Relaxed structures from a DFT study of CHCHCHCC adsorbed on Ni/Si-terminated NiSi(111) precovered with 13.0 Si per nm²

They can include metastable forms and reference structures, such as a clean host or a free molecule. Learned potentials proposed many of the starting structures, and made any amorphous part.

A slab (C5H3Ni42Si63), relaxed in rev-vdW-DF2 with the first 51 atoms held:
113
Lattice="12.2077 0 0 -3.6401 9.4845 0 0 0 27.5" pbc="T T F"
Si 10.925 0.632 6
Si 5.643 3.794 6
Si 0.36 6.955 6
Ni 10.224 2.833 6.214
Ni 4.942 5.995 6.214
Ni -0.341 9.156 6.214
Si 5.426 0.475 6.349
Si 0.144 3.637 6.349
Si 7.069 6.798 6.349
Si 1.746 1.488 6.425
Si 8.671 4.65 6.425
Si 3.389 7.811 6.425
Ni 3.874 2.291 6.56
Ni -1.409 5.453 6.56
Ni 5.516 8.614 6.56
Si 8.455 1.331 6.774
Si 3.172 4.492 6.774
Si -2.11 7.654 6.774
Ni 6.365 2.25 7.511
Ni 1.083 5.412 7.511
Ni 8.008 8.573 7.511
Ni -0.119 1.743 7.78
Ni 6.806 4.905 7.78
Ni 1.523 8.066 7.78
Si 9.998 2.662 8.517
Si 4.716 5.824 8.517
Si -0.567 8.985 8.517
Ni 2.372 1.702 8.731
Ni 9.297 4.863 8.731
Ni 4.015 8.025 8.731
Si 6.102 0.357 8.942
Si 4.499 2.505 8.866
Si 0.82 3.518 8.942
Si -0.783 5.667 8.866
Si 7.745 6.68 8.942
Si 6.142 8.828 8.866
Ni 8.229 1.16 9.077
Ni 2.947 4.321 9.077
Ni -2.336 7.483 9.077
Si 0.603 0.2 9.291
Si 7.528 3.361 9.291
Si 2.246 6.522 9.291
Ni 10.721 1.119 10.028
Ni 5.438 4.28 10.028
Ni 0.156 7.441 10.028
Ni 4.236 0.612 10.296
Ni -1.046 3.773 10.296
Ni 5.879 6.934 10.296
Si 2.147 1.531 11.033
Si 9.072 4.692 11.033
Si 3.789 7.854 11.033
Ni 6.704 0.586 11.249
Ni 1.408 3.729 11.262
Ni 8.324 6.889 11.296
Si -1.735 7.665 11.349
Si 8.853 1.366 11.366
Si 3.552 4.507 11.353
Si 5.159 2.384 11.483
Si -0.095 5.555 11.479
Si 6.817 8.71 11.484
Ni 0.371 0.002 11.646
Ni 7.294 3.157 11.636
Ni 2.027 6.338 11.642
Si 1.351 8.555 11.738
Si -0.326 2.216 11.759
Si 6.62 5.382 11.807
Ni 4.508 6.266 12.522
Ni -0.775 9.439 12.51
Ni 9.78 3.143 12.596
Ni 3.28 2.62 12.794
Ni -1.985 5.775 12.794
Ni 4.937 8.94 12.778
Si 6.539 0.256 13.627
Si 1.254 3.404 13.657
Si 8.22 6.51 13.728
Si -1.036 7.498 13.85
Si 9.519 1.163 13.896
Ni 5.716 2.49 13.92
Si 7.937 3.333 13.94
Si 4.174 4.359 13.907
Ni 0.598 5.663 13.89
Ni 1.116 8.24 13.945
Ni 7.403 8.778 13.923
Si 1.093 0.155 13.972
Ni -0.527 1.867 13.99
Si 2.82 6.617 14.043
Ni 6.378 5.044 14.083
Si 3.851 0.996 14.329
Si -1.251 4.243 14.291
Si 5.533 7.336 14.313
Si 0.916 2.049 15.765
Si 6.315 1.457 15.923
Si 1.202 4.671 15.899
Si 8.052 7.848 15.939
Si 2.232 8.605 15.919
Si 8.628 1.899 16.015
Si 0.345 7.078 15.958
Si -1.793 8.229 16.031
Si 10.93 0.787 16.066
Si 5.586 3.842 16.089
C -1.451 4.329 16.122
Si 3.5 5.02 16.144
Si 7.427 5.522 16.066
Si 4.163 7.279 16.278
Si 2.833 0.872 16.527
Si 9.127 4.092 16.906
C -0.312 4.307 16.961
C -0.292 4.146 18.35
C 9.448 4.096 18.714
H 0.677 4.133 18.856
C -1.457 4.074 19.163
H 8.643 4.059 19.453
H -1.281 4.021 20.244

A slab (C5H3Ni42Si63), relaxed in rev-vdW-DF2 with the first 51 atoms held:
113
Lattice="12.2077 0 0 -3.6401 9.4845 0 0 0 27.5" pbc="T T F"
Si 10.925 0.632 6
Si 5.643 3.794 6
Si 0.36 6.955 6
Ni 10.224 2.833 6.214
Ni 4.942 5.995 6.214
Ni -0.341 9.156 6.214
Si 5.426 0.475 6.349
Si 0.144 3.637 6.349
Si 7.069 6.798 6.349
Si 1.746 1.488 6.425
Si 8.671 4.65 6.425
Si 3.389 7.811 6.425
Ni 3.874 2.291 6.56
Ni -1.409 5.453 6.56
Ni 5.516 8.614 6.56
Si 8.455 1.331 6.774
Si 3.172 4.492 6.774
Si -2.11 7.654 6.774
Ni 6.365 2.25 7.511
Ni 1.083 5.412 7.511
Ni 8.008 8.573 7.511
Ni -0.119 1.743 7.78
Ni 6.806 4.905 7.78
Ni 1.523 8.066 7.78
Si 9.998 2.662 8.517
Si 4.716 5.824 8.517
Si -0.567 8.985 8.517
Ni 2.372 1.702 8.731
Ni 9.297 4.863 8.731
Ni 4.015 8.025 8.731
Si 6.102 0.357 8.942
Si 4.499 2.505 8.866
Si 0.82 3.518 8.942
Si -0.783 5.667 8.866
Si 7.745 6.68 8.942
Si 6.142 8.828 8.866
Ni 8.229 1.16 9.077
Ni 2.947 4.321 9.077
Ni -2.336 7.483 9.077
Si 0.603 0.2 9.291
Si 7.528 3.361 9.291
Si 2.246 6.522 9.291
Ni 10.721 1.119 10.028
Ni 5.438 4.28 10.028
Ni 0.156 7.441 10.028
Ni 4.236 0.612 10.296
Ni -1.046 3.773 10.296
Ni 5.879 6.934 10.296
Si 2.147 1.531 11.033
Si 9.072 4.692 11.033
Si 3.789 7.854 11.033
Ni 6.694 0.59 11.269
Ni 1.409 3.734 11.284
Ni 8.325 6.898 11.298
Si -1.734 7.67 11.342
Si 8.842 1.347 11.359
Si 3.556 4.5 11.353
Si 5.176 2.387 11.496
Si -0.084 5.556 11.466
Si 6.816 8.718 11.487
Ni 2.037 6.333 11.63
Ni 0.38 0.004 11.653
Si -0.304 2.216 11.732
Ni 7.303 3.172 11.654
Si 1.353 8.545 11.746
Si 6.618 5.38 11.785
Ni 4.513 6.268 12.521
Ni -0.757 9.429 12.502
Ni 9.757 3.103 12.572
Ni 3.292 2.614 12.797
Ni -1.983 5.771 12.766
Ni 4.935 8.943 12.78
Si 6.564 0.249 13.654
Si 8.221 6.466 13.702
Si 1.306 3.376 13.773
Si -1.043 7.494 13.849
Ni -0.525 1.797 13.912
Si 4.189 4.354 13.886
Ni 0.625 5.677 13.869
Ni 7.432 8.742 13.877
Si 1.173 0.177 14.023
Si 9.467 1.173 13.971
Ni 5.775 2.494 13.973
Ni 6.362 5.042 14.035
Si 2.828 6.637 14.04
Ni 1.117 8.244 13.978
Si 8.02 3.346 14.104
Si -1.145 4.177 14.103
Si 3.885 1.001 14.324
Si 5.537 7.337 14.312
Si 10.98 0.515 15.946
Si 6.477 1.416 15.911
Si 0.592 2.115 15.885
C -1.39 4.088 15.896
Si 8.13 7.751 15.876
Si 1.113 4.842 16.033
Si 0.347 7.106 16.003
Si 2.233 8.609 15.963
Si 5.591 3.794 16.073
Si 3.48 5.02 16.084
Si 7.335 5.544 16.063
Si -1.769 8.178 16.081
Si 9.065 3.989 16.31
Si 4.182 7.289 16.295
Si 2.58 0.93 16.354
Si 8.808 1.307 16.472
C -0.282 3.708 16.766
C 9.108 2.748 17.745
C -0.615 3.324 18.15
H 8.207 2.758 18.379
C 10.363 2.887 18.54
H 0.185 3.335 18.894
H 10.261 2.612 19.596

A slab (C5H3Ni42Si63), relaxed in rev-vdW-DF2 with the first 51 atoms held:
113
Lattice="12.2077 0 0 -3.6401 9.4845 0 0 0 27.5" pbc="T T F"
Si 10.925 0.632 6
Si 5.643 3.794 6
Si 0.36 6.955 6
Ni 10.224 2.833 6.214
Ni 4.942 5.995 6.214
Ni -0.341 9.156 6.214
Si 5.426 0.475 6.349
Si 0.144 3.637 6.349
Si 7.069 6.798 6.349
Si 1.746 1.488 6.425
Si 8.671 4.65 6.425
Si 3.389 7.811 6.425
Ni 3.874 2.291 6.56
Ni -1.409 5.453 6.56
Ni 5.516 8.614 6.56
Si 8.455 1.331 6.774
Si 3.172 4.492 6.774
Si -2.11 7.654 6.774
Ni 6.365 2.25 7.511
Ni 1.083 5.412 7.511
Ni 8.008 8.573 7.511
Ni -0.119 1.743 7.78
Ni 6.806 4.905 7.78
Ni 1.523 8.066 7.78
Si 9.998 2.662 8.517
Si 4.716 5.824 8.517
Si -0.567 8.985 8.517
Ni 2.372 1.702 8.731
Ni 9.297 4.863 8.731
Ni 4.015 8.025 8.731
Si 6.102 0.357 8.942
Si 4.499 2.505 8.866
Si 0.82 3.518 8.942
Si -0.783 5.667 8.866
Si 7.745 6.68 8.942
Si 6.142 8.828 8.866
Ni 8.229 1.16 9.077
Ni 2.947 4.321 9.077
Ni -2.336 7.483 9.077
Si 0.603 0.2 9.291
Si 7.528 3.361 9.291
Si 2.246 6.522 9.291
Ni 10.721 1.119 10.028
Ni 5.438 4.28 10.028
Ni 0.156 7.441 10.028
Ni 4.236 0.612 10.296
Ni -1.046 3.773 10.296
Ni 5.879 6.934 10.296
Si 2.147 1.531 11.033
Si 9.072 4.692 11.033
Si 3.789 7.854 11.033
Ni 1.423 3.747 11.248
Ni 6.693 0.576 11.252
Si 3.563 4.52 11.344
Ni 8.331 6.884 11.323
Si 8.845 1.357 11.354
Si -1.738 7.649 11.371
Si 5.171 2.386 11.473
Si -0.114 5.558 11.453
Si 6.815 8.708 11.496
Ni 7.302 3.156 11.637
Ni 2.027 6.341 11.604
Ni 0.366 0.011 11.674
Si -0.296 2.227 11.707
Si 6.612 5.38 11.813
Si 1.339 8.555 11.777
Ni 4.497 6.28 12.522
Ni -0.781 9.428 12.514
Ni 9.795 3.132 12.598
Ni 3.297 2.62 12.766
Ni 4.92 8.933 12.786
Ni -1.947 5.733 12.899
Si 6.532 0.288 13.644
Si 1.298 3.384 13.594
Ni 0.615 5.68 13.731
Si 8.223 6.51 13.737
Si 9.51 1.161 13.859
Ni -0.516 1.798 13.888
Ni 5.69 2.521 13.924
Si 7.929 3.334 13.928
Si 4.161 4.375 13.888
Si -1.063 7.518 13.915
Si 1.154 0.201 14.044
Si 2.778 6.647 14.019
Ni 1.069 8.298 14.026
Ni 7.409 8.755 13.971
Ni 6.369 5.039 14.094
Si 3.804 1.051 14.342
Si -1.046 4.1 14.324
Si 5.518 7.324 14.318
Si 6.317 1.512 15.912
Si 0.333 2.172 15.944
Si 1.007 5.107 15.895
Si 2.294 8.675 15.946
Si 10.744 0.616 16.04
Si 8.625 1.906 16.018
Si 7.514 5.457 16.024
Si 8.018 7.776 15.985
Si 5.549 3.875 16.107
Si 3.378 5.005 16.064
Si -1.87 8.289 16.138
C -0.423 3.931 16.241
Si 0.328 7.362 16.168
Si 2.419 1.084 16.34
Si 4.149 7.241 16.279
Si 8.973 3.964 17.163
C -1.362 4.11 17.345
C -1.115 4.155 18.69
C 8.698 3.999 19.002
H -0.102 4.154 19.11
H 7.771 3.989 19.573
C 9.929 4.132 19.572
H 10.075 4.21 20.654
